Relaxed surfaces of KLiP2O6 (C2/c)

Miller indices refer to the conventional cell with roughly a = 13.8 Å, b = 13.8 Å, c = 11.9 Å, beta = 90.3°. A slab's termination, or an adsorbate's site, needn't be the most stable one. Unless it was free, the lattice is the bulk crystal's, which may come from another functional.

A (001) slab (8 K, 8 Li, 48 O and 16 P atoms), relaxed in r2SCAN:
80
Lattice="9.7293 0 0 -0.0773 9.729 0 0 0 28.0983" pbc="T T F"
K 9.667 2.649 7.91
O 7.154 3.255 8.624
O 6.81 5.813 8.553
K 4.89 7.695 8.897
O 2.186 1.924 9.183
O 2.583 9.115 9.199
P 6.788 4.541 9.297
Li 7.041 1.546 9.415
O 8.808 0.921 9.618
O 5.669 0.334 9.877
P 2.387 0.638 9.923
O 5.318 4.299 9.94
Li 2.066 3.543 10.125
O 0.282 4.069 10.055
O 7.622 4.635 10.686
P 9.306 0.381 10.917
O 9.015 8.531 10.859
O 1.175 0.5 11.001
O 3.495 0.897 11.084
P 9.154 4.671 11.117
O 9.508 6.221 11.144
P 5.06 0.599 11.213
O 3.211 4.453 11.213
P 4.607 4.969 11.209
O 4.858 6.43 11.233
O 5.613 2.047 11.634
P 9.035 7.46 12.052
O 8.756 0.918 12.189
O 5.177 9.369 12.332
O 9.239 4.118 12.506
O 5.392 4.354 12.482
Li 5.74 7.533 12.513
O 7.649 7.252 12.56
P 5.448 2.837 13.029
O 0.359 7.771 13.055
Li 8.601 2.447 13.301
K 2.456 0.009 13.669
O 4.157 2.486 13.678
K 2.066 4.399 13.667
O 6.717 2.717 13.794
O 2.885 6.962 14.305
K 7.536 5.28 14.431
O 5.445 7.193 14.42
K 7.146 9.67 14.429
Li 1.001 7.231 14.797
O 9.243 1.907 15.043
P 4.154 6.842 15.07
O 1.953 2.426 15.538
Li 3.862 2.146 15.585
O 4.21 5.324 15.617
O 0.363 5.56 15.593
O 4.425 0.31 15.767
O 0.846 8.761 15.909
P 0.567 2.219 16.047
O 3.989 7.632 16.464
O 4.745 3.249 16.865
P 4.995 4.71 16.889
O 6.392 5.226 16.886
P 4.542 9.08 16.885
O 0.094 3.458 16.954
P 0.448 5.008 16.981
O 6.108 8.782 17.014
O 8.427 9.179 17.097
O 0.587 1.148 17.239
P 0.297 9.298 17.182
O 1.98 5.043 17.412
O 9.321 5.61 18.043
Li 7.537 6.136 17.974
O 4.284 5.38 18.158
P 7.216 9.041 18.175
O 3.933 9.345 18.221
O 0.794 8.758 18.481
Li 2.561 8.133 18.683
P 2.814 5.137 18.801
O 7.019 0.564 18.899
O 7.416 7.755 18.915
K 4.712 1.983 19.202
O 2.793 3.866 19.545
O 2.448 6.424 19.474
K 9.664 7.029 20.189

A (001) slab (8 K, 8 Li, 48 O and 16 P atoms), relaxed in r2SCAN:
80
Lattice="9.7293 0 0 -0.0773 9.729 0 0 0 26.7097" pbc="T T F"
O 3.285 7.213 7.864
K 7.28 0.063 7.951
O 5.873 7.309 8.04
K 7.601 5.045 8.221
O 8.846 2.364 8.408
Li 1.5 7.314 8.439
O 1.692 2.634 8.612
P 4.535 7.014 8.629
O 0.708 8.951 8.934
O 0.287 5.858 9.032
O 4.51 5.472 9.14
Li 3.384 2.177 9.248
P 0.354 2.488 9.227
O 4.013 0.423 9.392
O 4.408 7.749 10.074
O 4.545 3.275 10.278
O 0.126 3.674 10.325
O 8.39 9.175 10.267
P 0.259 9.433 10.262
O 0.412 1.309 10.35
P 5.023 4.677 10.428
P 0.439 5.248 10.386
O 6.081 9.594 10.445
P 4.494 9.295 10.462
O 6.474 4.942 10.625
O 2.008 5.332 10.729
P 7.293 9.217 11.444
O 9.374 5.75 11.538
O 0.825 8.926 11.537
O 4.277 5.361 11.684
Li 7.491 5.954 11.892
O 4.008 9.397 11.872
O 7.102 7.859 12.019
P 2.734 5.367 12.163
O 7.629 0.624 12.363
Li 2.377 8.601 12.53
O 2.53 6.675 12.84
K 4.593 2.202 12.898
O 2.44 4.108 12.906
K 0.017 2.404 12.974
K 9.635 7.326 13.736
O 7.212 5.621 13.804
K 5.059 7.527 13.812
O 7.122 3.054 13.87
Li 7.275 1.128 14.179
O 2.023 9.105 14.346
P 6.918 4.362 14.546
O 2.55 1.87 14.691
O 5.644 0.332 14.838
Li 2.161 3.775 14.817
O 5.375 4.368 15.026
O 8.827 0.803 15.173
O 0.278 3.979 15.172
P 2.359 0.512 15.266
O 7.644 4.397 15.981
O 3.178 4.787 16.084
P 5.158 0.434 16.247
O 3.571 0.135 16.264
P 9.213 4.481 16.323
P 4.629 5.052 16.281
P 9.393 0.296 16.448
O 1.262 0.554 16.443
O 9.526 6.055 16.384
O 5.107 6.454 16.431
O 9.24 8.42 16.359
O 5.244 1.98 16.636
O 5.639 9.306 17.318
P 9.298 7.241 17.483
Li 6.268 7.552 17.461
O 5.142 4.257 17.57
O 9.365 3.871 17.678
O 8.944 0.778 17.775
P 5.117 2.715 18.081
O 7.96 7.095 18.097
Li 8.152 2.415 18.27
O 0.806 7.365 18.302
K 2.051 4.684 18.489
O 3.779 2.42 18.67
O 6.367 2.516 18.846
K 2.372 9.666 18.759

A (021) slab (16 K, 16 Li, 96 O and 32 P atoms), relaxed in r2SCAN with the first 66 atoms held:
160
Lattice="13.7046 0 0 6.7815 13.7108 0 0 0 27.9113" pbc="T T F"
O 5.746 3.611 11.632
O 5.197 8.653 11.683
P 4.81 2.476 11.823
P 12.617 3.375 11.803
O 18.325 11.127 11.753
P 5.729 10.15 11.941
O 5.617 1.088 11.973
O 4.215 6.41 12.024
O 8.123 1.267 12.078
Li 5.905 5.457 12.122
O 12.563 10.117 12.231
K 8.598 4.052 12.284
P 9.687 7.839 12.348
K 15.415 10.902 12.294
P 3.982 7.847 12.353
O 13.67 2.376 12.508
O 9.893 6.4 12.641
P 13.722 0.774 12.717
O 11.508 3.692 12.747
K 15.811 4.778 12.737
K 8.923 11.653 12.702
Li 17.868 12.824 12.685
P 6.87 0.671 12.895
O 3.765 2.58 12.876
O 13.688 12.9 12.856
O 6.535 10.214 13.188
O 12.433 0.319 13.296
O 1.307 0.494 13.398
O 9.454 8.833 13.437
Li 12.722 11.452 13.596
O 6.871 5.526 13.747
O 17.481 8.301 13.75
Li 11.051 5.339 13.764
Li 2.653 1.62 14.147
O 6.834 1.433 14.165
O 16.71 12.369 14.162
Li 7.764 9.218 14.315
O 12.398 6.464 14.513
O 11.032 11.836 14.475
O 14.976 6.64 14.615
O 13.951 10.456 14.723
O 9.94 4.379 15.035
P 6.835 6.288 15.017
O 6.798 7.77 15.055
K 11.598 2.181 15.174
O 2.197 3.267 15.164
P 13.687 6.185 15.195
Li 16.323 7.846 15.226
K 11.563 9.017 15.209
O 3.812 0.559 15.27
O 13.739 4.583 15.404
K 5.107 2.906 15.627
K 5.071 9.768 15.617
P 10.799 12.83 15.563
P 16.504 12.822 15.559
O 7.923 10.553 15.68
Li 7.8 1.502 15.789
O 5.582 5.692 15.834
O 9.49 0.549 15.888
O 8.087 5.871 15.938
P 14.757 10.52 15.97
P 14.792 3.584 16.108
P 8.895 4.483 16.088
O 15.866 9.542 16.159
O 15.289 12.016 16.228
O 7.958 3.348 16.279
O 13.749 8.927 7.705
Li 17.931 8.939 8.143
O 3.156 2.288 8.164
O 5.582 10.021 8.52
O 11.063 1.369 8.612
O 8.145 10.208 8.679
Li 14.708 12.624 8.673
O 7.305 13.657 8.777
P 13.725 9.682 8.955
O 13.671 11.187 9.006
O 16.951 7.807 9.115
O 10.796 3.921 9.169
O 9.077 6.824 9.224
P 6.87 9.707 9.22
K 18.688 12.74 9.314
K 4.814 5.435 9.368
K 11.607 6.349 9.358
O 6.878 8.122 9.431
P 10.913 2.501 9.544
Li 9.3 11.323 9.526
P 2.882 2.604 9.566
O 7.926 0.352 9.73
O 12.542 9.1 9.889
O 15.054 9.344 9.854
P 1.228 0.225 10.033
O 2.621 4.02 10.017
Li 14.719 4.977 10.006
K 11.869 13.147 9.956
P 7.951 7.102 10.125
P 15.812 7.946 10.078
O 1.677 1.756 10.208
O 14.862 6.816 10.193
O 4.167 2.064 10.412
O 9.171 13.044 10.396
O 9.583 2.163 10.475
O 10.692 10.682 10.606
O 12.092 2.374 10.667
O 7.099 6.001 10.669
O 6.774 10.298 10.727
P 8.924 0.751 10.779
P 11.682 9.685 11.115
O 0.112 0.154 11.226
O 13.413 4.496 11.227
O 16.699 13.418 11.17
O 8.446 8.041 11.355
O 10.962 8.292 11.462
O 16.396 8.353 11.529
O 17.795 12.316 16.383
O 9.524 12.377 16.449
O 12.04 12.629 16.556
O 13.996 2.463 16.685
O 13.592 6.805 16.685
O 3.787 7.251 16.742
P 8.804 10.985 16.796
P 4.78 6.208 17.132
O 6.605 0.958 17.242
O 15.317 4.585 17.244
O 13.712 10.372 17.184
O 9.794 9.988 17.306
O 4.122 4.796 17.436
O 9.538 4.895 17.499
O 11.315 7.626 17.515
O 12.547 0.143 17.718
O 12.028 5.202 17.703
P 18.379 12.724 17.833
P 12.535 13.567 17.786
Li 12.69 1.982 17.906
O 11.083 2.939 17.894
P 12.477 6.734 17.878
K 8.618 7.523 17.955
O 7.944 11.57 18.023
O 19.137 11.326 18.057
O 5.779 6.607 18.181
P 10.822 4.355 18.345
P 2.792 4.458 18.367
Li 11.186 9.346 18.386
K 8.89 1.524 18.544
O 13.608 12.548 18.481
K 2.098 0.61 18.553
K 15.503 7.93 18.597
O 4.628 0.135 18.687
O 2.908 3.038 18.743
P 13.616 10.963 18.692
O 17.24 12.863 18.796
O 6.815 9.483 18.905
P 6.761 10.987 18.956
O 13.181 7.013 19.134
Li 5.778 8.046 19.238
O 12.341 10.462 19.232
O 16.346 5.59 19.299
O 14.904 10.649 19.391
O 10.549 4.671 19.747
Li 16.26 11.731 19.768
O 6.737 11.743 20.207
